Relaxed structures: P21/m Pt6Si5(001) on F-43m CdS(110)

6 cells of Pt6Si5(001) on 5 of CdS(110), with [010] along [1-11]; the film is strained by −3.1% and −3.8% in the plane and +3.2% along its normal. The learned potential PET-MAD placed the film on the substrate, for up to three pairs of terminations. DFT then relaxed up to 6 Å on each side of the interface, with the rest of the substrate held and the rest of the film rigid, and the same atoms of each slab alone.

The interface (55 Cd, 72 Pt, 55 S and 60 Si atoms), relaxed in r2SCAN+rVV10:
242
Lattice="-8.2902 5.862 0 -4.1451 -11.7241 0 0 0 50.4" pbc="T T F"
S -6.21 -10.134 6.584
S -10.355 -4.272 6.584
S -6.21 -4.272 6.584
S -2.065 -4.272 6.584
S -6.21 1.59 6.584
Cd -4.138 -11.281 7.232
Cd -8.283 -5.42 7.232
Cd -4.138 -5.42 7.232
Cd -8.283 0.443 7.232
Cd -4.138 0.443 7.232
Cd -6.213 -8.759 8.681
Cd -10.358 -2.898 8.681
Cd -6.213 -2.898 8.681
Cd -2.067 -2.898 8.681
Cd -6.213 2.964 8.681
S -8.285 -7.306 8.85
S -4.14 -7.306 8.85
S -8.285 -1.444 8.85
S -4.14 -1.444 8.85
S -8.285 4.418 8.85
S -6.214 -10.213 10.821
S -10.359 -4.351 10.821
S -6.214 -4.351 10.821
S -2.069 -4.351 10.821
S -6.214 1.511 10.821
Cd -4.142 -11.676 10.915
Cd -8.287 -5.814 10.915
Cd -4.142 -5.814 10.915
Cd -8.287 0.048 10.915
Cd -4.142 0.048 10.915
Cd -6.218 -8.793 12.926
S -8.29 -7.328 12.926
S -4.145 -7.328 12.926
Cd -10.363 -2.931 12.926
Cd -6.218 -2.931 12.926
Cd -2.072 -2.931 12.926
S -8.29 -1.466 12.926
S -4.145 -1.466 12.926
Cd -6.218 2.931 12.926
S -8.29 4.396 12.926
Cd -8.29 -5.862 14.998
Cd -4.145 -5.862 14.998
S -10.363 -4.396 14.998
S -6.218 -4.397 14.998
S -2.072 -4.396 14.998
Cd -8.29 0 14.998
Cd -4.145 0 14.998
Cd 0 0 14.998
S -6.218 1.466 14.998
S -2.072 1.465 14.998
Cd -6.218 -8.793 17.071
S -8.29 -7.328 17.071
S -4.145 -7.328 17.071
Cd -10.363 -2.931 17.071
Cd -6.218 -2.931 17.071
Cd -2.072 -2.931 17.071
S -8.29 -1.466 17.071
S -4.145 -1.466 17.071
Cd -6.218 2.931 17.071
S -8.29 4.396 17.071
Cd -8.29 -5.862 19.143
Cd -4.145 -5.862 19.143
S -10.363 -4.396 19.143
S -6.218 -4.397 19.143
S -2.072 -4.396 19.143
Cd -8.29 0 19.143
Cd -4.145 0 19.143
Cd 0 0 19.143
S -6.218 1.466 19.143
S -2.072 1.465 19.143
Cd -6.218 -8.793 21.216
S -8.29 -7.328 21.216
S -4.145 -7.328 21.216
Cd -10.363 -2.931 21.216
Cd -6.218 -2.931 21.216
Cd -2.072 -2.931 21.216
S -8.29 -1.466 21.216
S -4.145 -1.466 21.216
Cd -6.218 2.931 21.216
S -8.29 4.396 21.216
Cd -4.183 -5.786 23.218
S -10.402 -4.478 23.201
S -2.079 -4.41 23.239
S -2.083 1.443 23.243
Cd -8.31 -5.891 23.312
S -6.258 -4.366 23.306
Cd -0.04 -0.051 23.336
Cd -8.283 0.015 23.285
Cd -4.173 0.013 23.284
S -6.232 1.491 23.322
Cd -6.203 -8.639 25.147
Cd -10.449 -2.93 25.192
S -4.125 -7.247 25.272
Cd -2.162 -3.002 25.316
Cd -6.133 -2.768 25.307
S -8.339 -1.568 25.257
S -8.387 -7.396 25.373
S -4.069 -1.326 25.449
S -8.414 4.341 25.413
Cd -6.364 2.886 25.472
S -10.678 -4.731 26.948
Cd -8.35 -5.646 27.238
S -2.019 -4.678 27.23
S -6.036 -4.499 27.166
S -5.925 -9.969 27.262
S -6.52 1.043 27.277
Cd -4.061 -6.347 27.643
Cd -3.966 0.132 27.586
Cd -8.405 -0.776 27.672
Cd -0.641 -0.754 27.774
Si -10.667 -4.271 29.082
Si -5.416 -8.94 29.195
Si -2.06 -3.654 29.177
Si -6.169 -4.143 29.389
Si -6.877 1.525 29.439
Si -7.921 -6.992 29.493
Pt -2.7 -1.394 29.631
Si -8.959 -2.218 29.716
Si -4.999 -2.02 29.674
Pt -3.216 -8.061 29.761
Pt -8.381 3.277 29.916
Pt -5.649 -6.666 29.959
Pt -8.462 -4.593 30.029
Si -11.679 -6.171 30.17
Pt -4.794 0.389 30.212
Si -5.069 2.935 30.199
Si -3.023 -5.53 30.42
Si -2.366 1.054 30.385
Pt -4.866 -4.495 31.459
Pt -9.71 -0.981 31.638
Pt -7.18 0.202 31.627
Pt -7.274 -2.71 31.768
Pt -6.432 4.103 31.848
Pt -7.845 -6.692 31.91
Pt -10.672 -4.766 31.939
Pt -0.887 -0.011 31.907
Pt -5.049 -8.683 31.983
Pt -1.717 -3.934 31.963
Pt -4.506 -1.817 31.997
Pt -3.731 2.181 32.063
Si -11.14 -2.587 32.647
Si -7.746 2.261 32.55
Si -5.609 -6.504 32.654
Si -8.448 -4.547 32.688
Si -2.274 -1.762 32.715
Si -5.073 0.333 32.782
Si -8.073 -1.204 33.482
Si -6.039 -10.075 33.6
Si -5.457 -3.244 33.575
Si -8.832 -8.018 33.654
Si -11.567 -6.126 33.672
Si -2.601 -5.205 33.668
Pt -4.769 -5.31 34.619
Pt -10.238 -1.42 34.627
Pt -6.821 0.585 34.599
Pt -4.735 -8.196 34.695
Pt -7.5 -6.236 34.653
Pt -10.28 -4.28 34.663
Pt -7.586 -3.316 34.684
Pt -1.288 -3.303 34.663
Pt -4.054 -1.378 34.679
Pt -1.321 -0.432 34.686
Pt -6.846 3.479 34.673
Pt -4.106 1.557 34.752
Si -4.17 -10.306 35.662
Si -6.933 -8.352 35.662
Si -9.697 -6.398 35.662
Si -3.479 -3.467 35.662
Si -6.242 -1.513 35.662
Si -9.006 0.441 35.662
Si -3.837 -6.89 36.561
Si -6.6 -4.936 36.561
Si -9.363 -2.982 36.561
Si -3.146 -0.051 36.561
Si -5.909 1.903 36.561
Si -8.673 3.857 36.561
Pt -5.158 -8.749 37.376
Pt -7.921 -6.795 37.376
Pt -10.685 -4.841 37.376
Pt -1.704 -3.864 37.376
Pt -4.467 -1.91 37.376
Pt -7.231 0.044 37.376
Pt -4.388 -4.733 37.5
Pt -7.151 -2.779 37.5
Pt -9.915 -0.825 37.5
Pt -0.934 0.152 37.5
Pt -3.697 2.106 37.5
Pt -6.461 4.06 37.5
Si -3.674 -9.594 39.107
Si -6.437 -7.639 39.107
Pt -3.972 -7.08 39.109
Si -9.201 -5.685 39.107
Pt -6.735 -5.126 39.109
Pt -9.498 -3.172 39.109
Si -2.983 -2.754 39.107
Si -5.746 -0.8 39.107
Pt -3.281 -0.241 39.109
Si -8.51 1.154 39.107
Pt -6.044 1.713 39.109
Pt -8.808 3.667 39.109
Si -4.499 -4.896 39.945
Si -7.262 -2.942 39.945
Si -10.025 -0.988 39.945
Si -1.044 -0.011 39.945
Si -3.808 1.943 39.945
Si -6.571 3.897 39.945
Pt -4.113 -10.213 41.333
Pt -6.876 -8.259 41.333
Pt -9.64 -6.306 41.333
Pt -3.422 -3.374 41.333
Pt -6.185 -1.42 41.333
Pt -8.949 0.534 41.333
Si -4.603 -7.975 41.62
Si -7.366 -6.021 41.62
Si -10.129 -4.067 41.62
Si -1.148 -3.09 41.62
Si -3.912 -1.136 41.62
Si -6.675 0.818 41.62
Pt -3.294 -6.125 41.736
Pt -6.058 -4.171 41.736
Pt -8.821 -2.217 41.736
Pt -2.603 0.714 41.736
Pt -5.367 2.668 41.736
Pt -8.13 4.622 41.736
Pt -5.665 -6.546 43.298
Pt -8.428 -4.592 43.298
Pt -11.192 -2.638 43.298
Pt -2.211 -1.661 43.298
Pt -4.974 0.293 43.298
Pt -7.737 2.247 43.298
Pt -5.551 -9.317 43.764
Pt -8.315 -7.363 43.764
Pt -11.078 -5.409 43.764
Pt -2.097 -4.432 43.764
Pt -4.86 -2.478 43.764
Pt -7.624 -0.524 43.764
Si -4.37 -4.719 43.854
Si -7.134 -2.765 43.854
Si -9.897 -0.811 43.854
Si -0.916 0.166 43.854
Si -3.68 2.12 43.854
Si -6.443 4.074 43.854

The strained slab of P21/m Pt6Si5(001) alone (72 Pt and 60 Si atoms), relaxed in r2SCAN+rVV10:
132
Lattice="-8.2902 5.862 0 -4.1451 -11.7241 0 0 0 28" pbc="T T F"
Si -5.261 -8.796 6.833
Si -8.025 -6.841 6.832
Si -10.788 -4.888 6.832
Si -1.807 -3.911 6.832
Si -4.57 -1.957 6.832
Si -7.334 -0.002 6.832
Si -3.207 -5.891 7.314
Si -5.97 -3.937 7.313
Si -8.732 -1.981 7.317
Si -2.516 0.947 7.312
Si -5.278 2.903 7.315
Si -8.042 4.857 7.316
Pt -5.682 -6.46 7.387
Pt -8.447 -4.506 7.388
Pt -11.209 -2.552 7.388
Pt -2.228 -1.575 7.388
Pt -4.992 0.379 7.387
Pt -7.755 2.333 7.388
Pt -4.435 -4.693 9.119
Pt -7.197 -2.741 9.12
Pt -9.963 -0.785 9.12
Pt -0.982 0.193 9.12
Pt -3.742 2.144 9.119
Pt -6.507 4.099 9.121
Pt -5.169 -8.663 9.252
Pt -7.932 -6.71 9.252
Pt -10.697 -4.755 9.252
Pt -1.715 -3.778 9.252
Pt -4.478 -1.824 9.252
Pt -7.242 0.129 9.252
Si -5.714 -6.502 10.028
Si -8.477 -4.549 10.028
Si -11.241 -2.595 10.028
Si -2.26 -1.617 10.028
Si -5.023 0.336 10.028
Si -7.787 2.29 10.028
Si -6.124 -10.017 10.926
Si -8.887 -8.064 10.925
Si -11.651 -6.109 10.925
Si -2.67 -5.132 10.925
Si -5.433 -3.178 10.925
Si -8.197 -1.225 10.925
Pt -4.807 -8.165 11.974
Pt -7.571 -6.211 11.974
Pt -4.835 -5.263 11.998
Pt -10.334 -4.256 11.974
Pt -7.599 -3.309 11.998
Pt -1.353 -3.28 11.974
Pt -10.362 -1.355 11.998
Pt -4.116 -1.325 11.974
Pt -1.381 -0.378 11.998
Pt -6.88 0.628 11.974
Pt -4.144 1.576 11.998
Pt -6.908 3.53 11.998
Si -4.226 -10.27 12.979
Si -6.989 -8.316 12.979
Si -9.753 -6.361 12.979
Si -3.535 -3.43 12.979
Si -6.298 -1.476 12.979
Si -9.062 0.478 12.979
Si -3.893 -6.853 13.879
Si -6.656 -4.899 13.879
Si -9.419 -2.945 13.879
Si -3.202 -0.014 13.879
Si -5.965 1.94 13.879
Si -8.729 3.894 13.879
Pt -5.214 -8.713 14.694
Pt -7.978 -6.759 14.694
Pt -10.741 -4.805 14.694
Pt -1.76 -3.828 14.694
Pt -4.523 -1.874 14.694
Pt -7.287 0.08 14.694
Pt -4.444 -4.696 14.818
Pt -7.208 -2.742 14.818
Pt -9.971 -0.788 14.818
Pt -0.99 0.189 14.818
Pt -3.753 2.143 14.818
Pt -6.517 4.097 14.818
Si -3.73 -9.557 16.425
Si -6.493 -7.603 16.425
Pt -4.028 -7.043 16.427
Si -9.257 -5.649 16.425
Pt -6.791 -5.089 16.427
Pt -9.555 -3.135 16.427
Si -3.039 -2.718 16.425
Si -5.803 -0.764 16.425
Pt -3.337 -0.204 16.427
Si -8.566 1.19 16.425
Pt -6.1 1.75 16.427
Pt -8.864 3.704 16.427
Si -4.555 -4.859 17.263
Si -7.318 -2.906 17.263
Si -10.082 -0.952 17.263
Si -1.101 0.025 17.263
Si -3.864 1.979 17.263
Si -6.627 3.934 17.263
Pt -4.169 -10.177 18.65
Pt -6.932 -8.223 18.65
Pt -9.696 -6.269 18.65
Pt -3.478 -3.338 18.65
Pt -6.241 -1.384 18.65
Pt -9.005 0.57 18.65
Si -4.659 -7.939 18.937
Si -7.422 -5.985 18.937
Si -10.185 -4.031 18.937
Si -1.204 -3.054 18.937
Si -3.968 -1.1 18.937
Si -6.731 0.854 18.937
Pt -3.35 -6.088 19.053
Pt -6.114 -4.134 19.053
Pt -8.877 -2.18 19.053
Pt -2.659 0.751 19.053
Pt -5.423 2.705 19.053
Pt -8.186 4.659 19.053
Pt -5.721 -6.509 20.616
Pt -8.484 -4.555 20.616
Pt -11.248 -2.601 20.616
Pt -2.267 -1.624 20.616
Pt -5.03 0.33 20.616
Pt -7.793 2.284 20.616
Pt -5.607 -9.281 21.081
Pt -8.371 -7.327 21.081
Pt -11.134 -5.373 21.081
Pt -2.153 -4.396 21.081
Pt -4.916 -2.442 21.081
Pt -7.68 -0.488 21.081
Si -4.426 -4.682 21.172
Si -7.19 -2.728 21.172
Si -9.953 -0.774 21.172
Si -0.972 0.203 21.172
Si -3.736 2.157 21.172
Si -6.499 4.111 21.172
